Relaxed structures from a DFT study of interstitial O near the interface of amorphous HfO2 on amorphous InGaZn4O7

They can include metastable forms and reference structures, such as a clean host or a free molecule. Learned potentials proposed many of the starting structures, and made any amorphous part.

A periodic cell (Ga11Hf40In11O158Zn44, charge -2), relaxed in r2SCAN:
264
Lattice="11 0 0 0 11 0 0 0 26.5684" pbc="T T T"
O 4.432 8.56 0.148
O 10.964 7.093 0.555
O 2.966 6.452 0.674
In 1.46 2.508 0.832
O 6.785 8.927 0.945
O 9.738 9.469 0.868
Zn 0.168 10.764 1.035
Zn 7.359 7.065 1.096
O 6.18 5.51 1.314
Zn 5.908 1.743 1.442
Zn 2.88 8.337 1.449
O 1.886 9.937 1.431
O 1.288 4.467 1.478
O 5.176 10.931 1.52
In 8.003 10.468 1.597
O 10.851 1.556 2.014
Zn 4.442 6.002 1.986
Zn 3.333 0.036 2.141
Zn 10.153 7.896 2.18
O 7.812 1.411 2.278
O 2.618 1.831 2.459
Zn 5.539 9.108 2.527
O 5.395 3.184 2.594
O 8.874 4.102 2.705
Zn 6.899 4.33 2.72
Ga 9.292 2.339 2.78
O 8.415 7.233 2.773
O 4.221 7.78 2.902
Zn 1.468 5.17 3.222
O 3.46 5.378 3.585
O 7.026 9.956 3.606
Zn 0.974 1.805 3.703
In 3.72 3.183 3.741
O 0.097 6.504 3.656
O 10.225 9.175 3.934
O 3.954 10.583 4.017
In 8.991 5.718 4.137
Zn 5.75 0.204 4.436
O 1.688 3.493 4.417
O 9.931 1.858 4.52
Zn 8.198 8.751 4.55
O 7.038 4.874 4.64
Ga 3.551 7.002 4.636
O 2.158 8.38 4.576
Ga 0.379 7.952 4.777
Zn 10.114 10.932 4.785
O 1.237 0.305 5.112
O 4.996 2.039 5.059
Ga 2.712 10.044 5.192
Zn 6.347 3.339 5.516
O 8.222 7.208 5.683
O 4.998 7.385 5.732
Zn 0.964 4.681 5.862
O 9.97 4.964 5.867
Zn 9.503 3.059 6.112
O 2.321 6.07 6.067
Zn 6.46 6.134 6.117
O 8.845 10.353 6.142
O 5.955 10.825 6.435
O 0.056 7.946 6.589
Ga 1.133 1.382 6.653
O 7.731 2.392 6.73
Zn 4.64 1.326 6.818
Zn 5.264 8.96 6.839
O 0.407 3.029 6.906
O 5.264 4.461 6.86
O 3.234 9.541 6.925
Ga 7.647 0.483 6.985
O 2.796 1.17 7.418
Zn 3.61 5.3 7.362
In 9.374 6.607 7.365
Zn 1.869 7.724 7.526
Zn 10.199 9.585 7.477
O 10.971 0.398 7.696
O 7.483 5.609 7.968
In 6.454 3.74 8.495
O 3.319 6.883 8.547
O 6.125 8.396 8.542
Ga 2.596 10.541 8.526
O 5.167 2.048 8.556
Zn 0.55 3.915 8.709
O 10.607 5.595 8.718
O 7.632 0.282 8.801
O 2.513 4.167 8.841
O 9.314 8.409 8.781
O 1.317 9.218 8.817
Zn 3.235 2.405 9.267
Ga 0.139 0.985 9.452
Zn 4.359 8.364 9.467
Zn 5.702 0.538 9.639
In 6.664 6.561 9.675
O 4.104 10.326 9.679
O 10.573 2.658 9.818
O 1.944 0.847 9.858
In 7.728 9.4 9.933
O 5.239 5 10.027
In 3.108 5.657 10.315
O 10.028 10.959 10.435
Zn 8.18 1.425 10.542
O 7.282 3.197 10.464
Ga 10.248 5.993 10.469
In 10.985 9.035 10.471
O 8.408 6.135 10.835
O 0.623 7.114 10.957
O 3.961 2.191 11.096
O 3.722 7.563 11.108
O 6.834 0.044 11.16
O 6.445 8.035 11.159
Zn 5.47 3.453 11.389
O 9.076 8.926 11.578
In 3.284 0.047 11.654
Zn 8.386 4.367 11.708
O 10.411 4.604 11.714
Zn 10.694 2.673 11.785
O 1.524 9.864 12.031
O 2.341 4.827 12.083
Zn 2.121 7.959 12.272
O 9.038 1.655 12.391
Zn 2.658 2.86 12.444
Zn 9.379 10.69 12.387
Zn 8.026 7.568 12.545
Ga 4.998 7.951 12.51
O 4.661 9.769 12.828
O 0.961 1.934 13.007
Zn 0.522 5.546 13.047
Zn 6.348 10.843 13.033
O 5.077 4.058 13.209
O 3.678 1.041 13.516
O 8.143 4.178 13.62
O 6.29 7.075 13.589
O 3.609 7.22 13.615
O 9.332 6.689 13.74
O 6.55 1.712 13.83
Zn 3.416 5.247 13.813
O 1.104 7.255 13.776
Zn 0.971 10.889 13.809
Ga 8.307 2.357 14.009
Zn 6.427 5.13 13.988
O 7.268 9.492 14.101
O 10.082 10.1 14.08
Zn 10.463 8.179 14.294
O 2.826 3.354 14.414
Hf 4.743 2.366 14.646
O 10.953 4.522 14.677
Zn 4.083 10.358 14.795
Hf 0.905 2.744 15.008
O 2.215 9.807 14.974
O 9.698 2.117 15.236
Hf 9.237 5.423 15.334
Hf 2.489 7.773 15.35
O 0.972 0.874 15.64
O 7.184 5.876 15.631
Hf 6.488 7.83 15.585
Hf 8.5 10.156 15.594
O 2.927 5.851 15.803
O 4.538 8.514 15.796
O 4.82 0.819 16.016
O 8.648 8.059 15.985
O 5.027 3.846 16.1
O 0.538 8.103 16.104
O 7.648 0.89 16.272
O 8.236 3.918 16.356
O 1.783 3.267 16.828
O 6.792 9.545 16.763
O 10.041 10.066 16.826
Hf 1.205 10.284 16.908
Hf 8.889 2.215 17.25
Hf 3.332 4.559 17.231
O 9.858 5.986 17.223
O 5.591 6.685 17.187
Hf 6.62 4.775 17.436
O 2.585 8.711 17.406
Hf 6.046 0.246 17.534
Hf 10.121 7.973 17.497
O 2.03 0.638 18.108
Hf 4.305 7.914 18.072
O 10.345 3.543 18.193
O 10.307 1.074 18.309
O 7.346 2.948 18.396
Hf 1.007 2.256 18.529
O 3.079 6.204 18.51
O 4.937 4.266 18.569
O 0.244 9.398 18.71
O 4.888 9.88 18.654
O 7.694 0.417 18.834
O 7.709 5.857 18.86
O 8.712 8.631 18.891
O 5.186 1.5 19.165
O 2.398 3.772 19.233
Hf 9.615 5.117 19.246
O 0.355 6.833 19.366
Hf 9.459 10.567 19.477
O 5.573 7.487 19.8
Hf 4.272 3.186 20.117
Hf 1.898 5.63 20.169
Hf 7.644 7.615 20.23
Hf 7.311 1.988 20.301
Hf 1.099 8.714 20.364
Hf 4.424 10.883 20.361
O 8.702 3.645 20.488
O 2.472 10.229 20.486
O 0.758 1.962 20.553
O 9.083 1.097 20.809
O 0.008 4.65 20.773
O 2.732 7.516 20.788
O 9.035 6.417 20.985
O 5.966 3.362 21.141
O 10.961 10.31 21.061
O 3.443 1.544 21.152
O 3.636 4.949 21.242
O 6.235 0.43 21.285
O 8.411 9.496 21.252
Hf 10.129 2.69 21.559
Hf 4.729 7.333 21.64
Hf 1.685 0.622 21.83
O 4.741 9.422 21.796
O 0.025 7.952 22.074
O 6.74 7.974 22.138
O 1.445 5.863 22.379
Hf 10.251 5.864 22.51
O 5.846 5.843 22.606
O 7.87 2.437 22.7
Hf 6.603 10.024 22.655
Hf 9.892 9.812 22.788
O 10.918 1.104 22.934
O 1.813 3.202 22.956
Hf 6.619 4.017 22.994
O 1.776 9.68 23.002
O 10.361 3.878 23.216
Hf 3.019 4.631 23.181
O 3.651 7.219 23.389
Hf 1.627 7.676 23.431
O 8.334 5.418 23.486
O 8.305 10.805 23.558
O 4.695 3.443 23.653
O 8.907 8.168 23.735
O 2.402 0.953 23.797
Hf 7.145 7.045 24.054
O 5.763 0.548 24.185
Hf 0.604 2.406 24.468
O 0.028 6.678 24.497
O 6.082 8.841 24.49
Hf 7.806 1.441 24.645
O 10.828 9.629 24.696
Hf 4.111 1.83 24.846
Zn 9.2 4.06 24.912
O 2.529 5.611 24.903
O 7.242 3.514 25.002
Hf 1.883 10.376 25.008
O 9.599 2.022 25.1
O 5.648 6.052 25.236
O 2.191 8.354 25.279
Hf 3.961 7.102 25.484
O 2.453 2.855 25.59
Hf 9.895 8.066 25.617
O 0.045 4.044 25.755
O 3.716 10.966 25.75
O 8.205 7.018 25.9
O 0.858 0.839 26.049
Hf 5.598 10.118 26.055
O 7.314 0.311 26.303
Zn 5.948 4.346 26.265
O 5.156 2.543 26.377
Hf 1.118 5.63 26.401

A periodic cell (Ga11Hf40In11O158Zn44), relaxed in r2SCAN:
264
Lattice="11 0 0 0 11 0 0 0 26.5684" pbc="T T T"
O 4.398 8.618 0.129
O 2.962 6.475 0.65
O 10.957 7.125 0.555
In 1.474 2.526 0.852
O 6.776 8.975 0.914
O 9.718 9.504 0.876
Zn 7.341 7.115 1.113
Zn 0.153 10.795 1.055
O 6.177 5.556 1.324
Zn 5.902 1.798 1.434
Zn 2.863 8.37 1.431
O 1.295 4.489 1.476
O 1.868 9.972 1.453
O 5.173 10.982 1.531
In 7.987 10.518 1.587
O 10.856 1.58 2.027
Zn 4.421 6.014 1.967
Zn 3.326 0.061 2.147
Zn 10.163 7.926 2.179
O 7.796 1.445 2.321
O 2.624 1.859 2.478
Zn 5.538 9.142 2.499
O 5.395 3.246 2.588
O 8.896 4.127 2.68
Zn 6.921 4.368 2.702
Ga 9.297 2.363 2.78
O 8.421 7.257 2.786
O 4.235 7.805 2.867
Zn 1.464 5.176 3.226
O 3.447 5.422 3.611
O 7.046 9.954 3.58
Zn 0.982 1.837 3.718
In 3.73 3.215 3.743
O 0.105 6.505 3.653
O 10.257 9.173 3.91
O 3.982 10.577 4.004
In 9.037 5.71 4.126
Zn 5.783 0.234 4.373
O 1.712 3.524 4.443
O 9.953 1.874 4.519
Zn 8.203 8.686 4.456
O 7.086 4.874 4.631
Ga 3.624 7.053 4.589
O 2.186 8.347 4.569
Zn 10.132 10.937 4.722
Ga 0.398 7.951 4.767
O 5.022 2.054 5.031
O 1.264 0.293 5.088
Ga 2.732 10.027 5.163
Zn 6.361 3.353 5.476
O 8.265 7.194 5.674
O 5.046 7.376 5.709
Zn 1.034 4.681 5.923
O 10.037 4.954 5.865
Zn 9.55 3.061 6.108
Zn 6.519 6.134 6.103
O 8.888 10.385 6.107
O 2.363 6.08 6.274
O 6.003 10.837 6.377
Ga 1.171 1.343 6.641
O 0.079 7.926 6.571
O 7.76 2.411 6.736
Zn 5.361 8.979 6.742
Zn 4.664 1.289 6.762
Ga 7.681 0.493 6.94
O 0.448 2.986 6.926
O 5.34 4.49 6.878
O 3.293 9.489 6.875
In 9.455 6.566 7.329
O 2.842 1.124 7.397
Zn 10.191 9.553 7.37
Zn 3.697 5.283 7.474
Zn 1.974 7.638 7.55
O 0.095 0.286 7.706
O 7.615 5.514 7.97
O 6.34 8.33 8.344
In 6.572 3.637 8.42
O 5.223 2.001 8.498
Ga 2.65 10.444 8.452
Zn 0.631 3.871 8.722
O 10.675 5.556 8.73
O 7.693 0.256 8.753
O 3.483 6.879 8.838
O 9.396 8.376 8.751
O 1.45 9.07 8.827
O 2.595 4.128 8.879
Zn 3.309 2.341 9.203
Ga 0.222 0.911 9.444
Zn 4.624 8.336 9.442
Zn 5.737 0.527 9.617
In 6.722 6.441 9.609
O 4.187 10.231 9.578
O 2.029 0.754 9.824
O 10.656 2.583 9.806
In 7.7 9.325 9.798
O 5.334 4.871 10.027
In 10.948 8.926 10.318
Zn 8.244 1.33 10.448
O 7.35 3.098 10.412
In 3.277 5.491 10.442
O 10.095 10.864 10.396
Ga 10.26 5.896 10.464
O 8.411 6.1 10.881
O 6.031 7.974 10.853
O 4.057 2.07 11.037
O 0.52 7.084 11.077
O 6.878 10.955 11.093
Zn 5.552 3.335 11.37
O 8.929 8.848 11.497
In 3.313 10.937 11.497
Zn 8.386 4.249 11.652
O 10.384 4.528 11.716
Zn 10.712 2.603 11.769
O 1.569 9.751 11.903
O 2.259 4.571 12.058
O 3.693 6.859 12.083
Zn 2.045 7.914 12.194
O 9.042 1.565 12.32
Zn 2.678 2.644 12.348
Zn 9.405 10.601 12.262
Zn 8.304 7.372 12.554
Ga 5.155 7.896 12.574
O 4.701 9.695 12.59
O 0.975 1.789 12.937
Zn 6.388 10.728 12.95
Zn 0.528 5.421 13.063
O 5.108 3.969 13.175
O 3.613 0.869 13.421
O 6.553 6.992 13.406
O 8.145 4.064 13.574
Zn 3.442 5.066 13.617
Zn 1.048 10.822 13.673
O 6.506 1.57 13.792
O 1.377 7.06 13.789
Ga 8.239 2.233 13.912
O 9.536 6.638 13.888
O 10.196 9.939 13.89
Zn 6.458 5.06 13.956
O 7.191 9.555 14.28
O 2.901 3.162 14.375
Zn 10.741 8.087 14.356
Hf 4.692 2.078 14.612
O 10.884 4.23 14.593
Zn 4.045 10.101 14.551
O 4.51 8.097 14.712
O 2.141 9.617 14.845
Hf 1.074 2.647 14.961
O 9.336 1.526 15.22
Hf 9.252 5.21 15.337
Hf 8.756 10.31 15.394
O 3.07 5.683 15.454
Hf 2.557 7.638 15.451
Hf 6.518 7.831 15.53
O 1.019 0.793 15.551
O 7.241 5.87 15.608
O 4.726 0.403 15.869
O 5.174 3.982 15.991
O 8.469 8.328 16.136
O 0.636 7.87 16.183
O 8.17 3.735 16.271
O 7.483 0.493 16.485
O 4.57 2.757 16.588
O 10.267 9.958 16.633
O 1.68 3.335 16.782
Hf 1.329 10.245 16.855
O 5.434 6.625 17.043
O 5.901 9.112 17.021
O 9.775 5.984 17.113
Hf 3.324 4.575 17.152
O 2.917 8.77 17.173
Hf 8.671 2.05 17.311
Hf 6.663 4.835 17.486
Hf 10.103 7.989 17.494
Hf 5.796 0.094 17.586
O 1.961 0.688 18.048
O 10.204 3.491 18.165
Hf 4.491 7.961 18.193
O 10.193 1.007 18.258
O 2.939 6.225 18.291
O 7.279 3.011 18.44
Hf 0.905 2.29 18.489
O 4.922 4.385 18.521
O 0.384 9.342 18.652
O 7.728 5.945 18.813
O 7.573 0.453 18.921
O 8.76 8.715 18.928
O 4.739 9.918 18.952
O 5.099 1.52 19.191
O 2.353 3.798 19.151
Hf 9.611 5.136 19.223
O 0.215 6.759 19.253
Hf 9.368 10.64 19.572
O 5.635 7.454 19.842
Hf 4.221 3.253 20.061
Hf 1.849 5.685 20.056
Hf 7.679 7.702 20.297
Hf 7.242 2.054 20.372
Hf 1.109 8.836 20.406
Hf 4.387 0.013 20.549
O 0.68 2.008 20.505
O 8.659 3.722 20.508
O 2.753 7.577 20.598
O 2.42 10.354 20.579
O 9.028 1.181 20.843
O 10.995 4.669 20.75
O 9.011 6.449 20.983
O 5.892 3.457 21.126
O 10.893 10.383 21.054
O 3.372 1.701 21.2
O 3.537 4.98 21.186
O 8.359 9.564 21.29
O 6.203 0.525 21.4
Hf 10.09 2.779 21.563
Hf 4.7 7.413 21.678
Hf 1.618 0.76 21.867
O 4.724 9.475 21.887
O 10.978 8.014 22.062
O 6.724 8.009 22.163
O 1.405 5.957 22.327
Hf 10.22 5.916 22.507
O 5.741 5.911 22.635
O 7.78 2.512 22.695
Hf 6.61 10.057 22.713
Hf 9.902 9.891 22.85
O 1.701 3.224 22.927
O 10.851 1.166 22.953
Hf 6.534 4.092 22.999
O 1.654 9.742 23.016
Hf 2.919 4.659 23.127
O 10.294 3.956 23.222
O 3.575 7.331 23.368
O 8.269 5.493 23.467
Hf 1.546 7.725 23.472
O 4.611 3.504 23.645
O 8.293 10.892 23.578
O 2.381 1.004 23.81
O 8.858 8.269 23.776
Hf 7.117 7.098 24.098
O 5.722 0.608 24.231
Hf 0.525 2.474 24.507
O 10.96 6.73 24.485
O 6.067 8.908 24.505
Hf 7.748 1.521 24.655
O 10.788 9.692 24.745
O 2.458 5.689 24.843
Hf 4.068 1.899 24.865
Zn 9.131 4.155 24.921
O 7.182 3.59 24.998
Hf 1.85 10.438 25.026
O 9.54 2.104 25.116
O 5.609 6.121 25.252
O 2.141 8.416 25.302
Hf 3.918 7.162 25.466
O 2.389 2.938 25.582
Hf 9.856 8.116 25.649
O 3.67 0.042 25.788
O 10.977 4.12 25.751
O 8.19 7.028 25.917
O 0.817 0.896 26.06
Hf 5.563 10.191 26.065
O 7.277 0.401 26.326
Zn 5.908 4.412 26.281
O 5.102 2.618 26.396
Hf 1.098 5.654 26.403

A periodic cell (Ga11Hf40In11O158Zn44), relaxed in r2SCAN:
264
Lattice="11 0 0 0 11 0 0 0 26.5684" pbc="T T T"
O 4.377 8.585 0.147
O 10.934 7.1 0.567
O 2.935 6.453 0.665
In 1.447 2.511 0.838
O 6.755 8.948 0.934
O 9.699 9.478 0.887
Zn 7.331 7.092 1.129
Zn 0.127 10.775 1.057
O 6.164 5.533 1.312
Zn 5.899 1.774 1.433
O 1.857 9.952 1.409
O 1.26 4.466 1.478
Zn 2.85 8.345 1.463
O 5.163 10.961 1.523
In 7.974 10.49 1.603
O 10.841 1.561 2.024
Zn 4.42 6.006 1.972
Zn 3.309 0.049 2.12
Zn 10.155 7.919 2.19
O 7.792 1.429 2.313
O 2.616 1.85 2.455
Zn 5.521 9.126 2.531
O 5.396 3.229 2.569
O 8.89 4.12 2.681
Zn 6.916 4.359 2.7
Ga 9.286 2.355 2.78
O 8.414 7.253 2.791
O 4.22 7.785 2.881
Zn 1.468 5.174 3.214
O 3.448 5.399 3.599
O 7.032 9.952 3.588
Zn 0.979 1.839 3.699
In 3.731 3.201 3.726
O 0.111 6.508 3.654
O 10.258 9.178 3.906
O 3.978 10.589 3.981
In 9.038 5.713 4.124
Zn 5.772 0.237 4.384
O 1.715 3.513 4.432
O 9.955 1.884 4.517
O 2.183 8.366 4.543
Zn 8.209 8.714 4.482
O 7.081 4.896 4.619
Ga 3.594 7.022 4.62
Zn 10.15 10.947 4.712
Ga 0.405 7.961 4.764
O 5.032 2.07 5.027
O 1.266 0.305 5.074
Ga 2.735 10.038 5.146
Zn 6.369 3.374 5.477
O 8.282 7.209 5.675
O 5.04 7.386 5.706
Zn 1.051 4.702 5.892
O 10.051 4.973 5.863
Zn 9.565 3.079 6.105
Zn 6.527 6.165 6.088
O 8.889 10.388 6.079
O 2.39 6.109 6.192
O 5.995 10.848 6.381
Ga 1.193 1.377 6.614
O 0.111 7.961 6.576
O 7.769 2.432 6.716
Zn 4.693 1.329 6.772
Zn 5.321 8.973 6.795
Ga 7.685 0.51 6.903
O 0.474 3.022 6.918
O 5.354 4.513 6.876
O 3.275 9.502 6.864
In 9.479 6.598 7.324
O 2.863 1.15 7.363
Zn 3.728 5.361 7.441
Zn 10.21 9.599 7.358
Zn 2.012 7.715 7.531
O 0.087 0.35 7.681
O 7.64 5.551 7.962
In 6.585 3.694 8.426
O 6.295 8.364 8.379
Ga 2.688 10.499 8.447
O 5.237 2.05 8.515
O 7.718 0.298 8.713
Zn 0.655 3.927 8.698
O 10.719 5.619 8.725
O 3.494 6.927 8.731
O 9.404 8.43 8.738
O 1.461 9.154 8.835
O 2.608 4.197 8.891
Zn 3.338 2.418 9.201
Ga 0.256 0.988 9.411
Zn 5.793 0.543 9.581
In 6.759 6.527 9.581
Zn 4.585 8.351 9.626
O 4.216 10.291 9.567
O 2.062 0.854 9.793
O 10.662 2.654 9.795
In 7.732 9.393 9.803
O 5.36 4.973 10.037
In 10.945 9.005 10.296
Zn 8.321 1.426 10.391
O 7.379 3.181 10.415
In 3.293 5.601 10.408
O 10.115 10.964 10.369
Ga 10.326 5.965 10.462
O 8.475 6.159 10.851
O 6.268 8.089 10.891
O 6.986 0.081 11.065
O 4.054 2.207 11.062
O 0.558 7.178 11.069
Zn 5.571 3.446 11.375
In 3.349 0.08 11.487
O 3.765 7.383 11.53
O 9.021 8.937 11.494
Zn 8.441 4.332 11.636
O 10.471 4.615 11.736
Zn 10.766 2.682 11.754
O 1.596 9.93 11.932
Zn 2.07 8.075 12.133
O 2.41 4.764 12.151
Zn 9.474 10.703 12.245
O 9.094 1.672 12.308
Zn 2.714 2.757 12.39
O 4.83 9.914 12.449
Zn 8.336 7.433 12.477
Ga 5.197 8.098 12.522
Zn 6.444 10.909 12.903
O 1.012 1.911 12.964
Zn 0.615 5.516 13.09
O 5.142 4.068 13.206
O 6.569 7.087 13.375
O 3.687 0.97 13.458
O 8.169 4.195 13.564
O 1.521 7.177 13.743
Zn 1.119 10.914 13.691
O 6.574 1.682 13.812
Zn 3.462 4.991 13.831
Ga 8.297 2.359 13.876
O 9.573 6.74 13.871
O 10.28 10.012 13.865
Zn 6.458 5.167 14.018
O 7.256 9.679 14.23
Zn 10.846 8.153 14.325
O 2.915 3.163 14.421
O 4.501 8.349 14.442
Zn 4.054 10.323 14.517
O 10.903 4.338 14.648
Hf 4.805 2.234 14.689
O 2.203 9.728 14.927
Hf 1.075 2.717 15.008
O 9.393 1.593 15.164
Hf 9.248 5.337 15.323
Hf 2.693 7.687 15.445
Hf 6.656 8.006 15.364
Hf 8.86 10.374 15.358
O 2.893 5.659 15.535
O 0.997 0.862 15.588
O 7.188 5.981 15.688
O 4.822 0.689 16.012
O 5.08 3.735 16.039
O 8.555 8.375 16.05
O 0.715 7.912 16.149
O 8.194 3.768 16.19
O 4.868 7.053 16.236
O 7.632 0.466 16.561
O 10.31 9.993 16.632
O 1.764 3.273 16.841
Hf 1.354 10.278 16.859
O 6.009 9.127 17.009
O 9.796 6.028 17.128
Hf 8.811 2.094 17.192
O 2.929 8.796 17.216
Hf 3.303 4.6 17.278
O 5.084 6.112 17.337
Hf 6.598 4.532 17.378
Hf 10.181 8.008 17.481
Hf 5.917 0.145 17.682
O 1.966 0.692 18.096
O 10.234 3.502 18.063
Hf 4.571 8.079 18.105
O 10.15 1.003 18.31
O 7.226 2.712 18.274
O 2.785 6.172 18.394
Hf 0.896 2.268 18.541
O 4.867 4.106 18.547
O 0.386 9.356 18.644
O 7.635 5.676 18.704
O 8.777 8.615 18.91
O 4.736 9.931 18.919
O 7.471 0.187 19.069
Hf 9.529 5.103 19.185
O 5.109 1.462 19.264
O 2.299 3.74 19.26
O 0.205 6.815 19.336
Hf 9.353 10.566 19.578
O 5.63 7.472 19.812
Hf 1.782 5.63 20.126
Hf 4.165 3.184 20.171
Hf 7.191 1.929 20.342
O 8.629 3.567 20.346
Hf 7.654 7.71 20.331
Hf 1.051 8.737 20.399
O 0.609 1.954 20.543
O 2.385 10.271 20.581
Hf 4.343 10.934 20.577
O 2.679 7.516 20.729
O 10.899 4.637 20.751
O 8.968 1.07 20.865
O 8.918 6.355 20.944
O 5.9 3.374 21.136
O 10.86 10.302 21.065
O 3.327 1.605 21.233
O 3.547 4.968 21.225
O 8.344 9.474 21.292
O 6.139 0.485 21.472
Hf 9.982 2.708 21.579
Hf 4.665 7.317 21.658
Hf 1.558 0.671 21.868
O 4.69 9.395 21.884
O 10.926 7.934 22.076
O 6.684 7.956 22.186
O 1.361 5.868 22.361
Hf 10.18 5.867 22.491
O 5.745 5.839 22.621
O 7.853 2.504 22.675
Hf 6.558 10.003 22.757
O 1.711 3.186 22.944
Hf 9.882 9.835 22.875
O 10.811 1.105 22.965
Hf 6.529 4.032 22.995
O 1.577 9.687 23.026
O 10.28 3.904 23.215
Hf 2.918 4.622 23.173
O 3.575 7.249 23.374
O 8.262 5.451 23.468
Hf 1.539 7.662 23.454
O 4.606 3.438 23.632
O 8.264 10.848 23.565
O 2.339 0.941 23.81
O 8.822 8.231 23.792
Hf 7.089 7.043 24.109
O 5.71 0.545 24.244
Hf 0.519 2.428 24.494
O 10.946 6.698 24.498
O 6.031 8.85 24.53
Hf 7.747 1.468 24.669
O 10.744 9.667 24.779
Hf 4.044 1.844 24.863
Zn 9.127 4.105 24.919
O 2.446 5.649 24.871
O 7.169 3.535 24.989
Hf 1.816 10.389 25.044
O 9.529 2.061 25.126
O 5.579 6.064 25.245
O 2.13 8.368 25.281
Hf 3.9 7.131 25.482
O 2.386 2.894 25.571
O 10.977 4.076 25.748
Hf 9.83 8.073 25.66
O 3.648 10.996 25.784
O 8.163 6.981 25.925
O 0.8 0.87 26.063
Hf 5.544 10.153 26.088
O 7.279 0.356 26.326
Zn 5.892 4.366 26.282
O 5.093 2.568 26.381
Hf 1.071 5.633 26.409
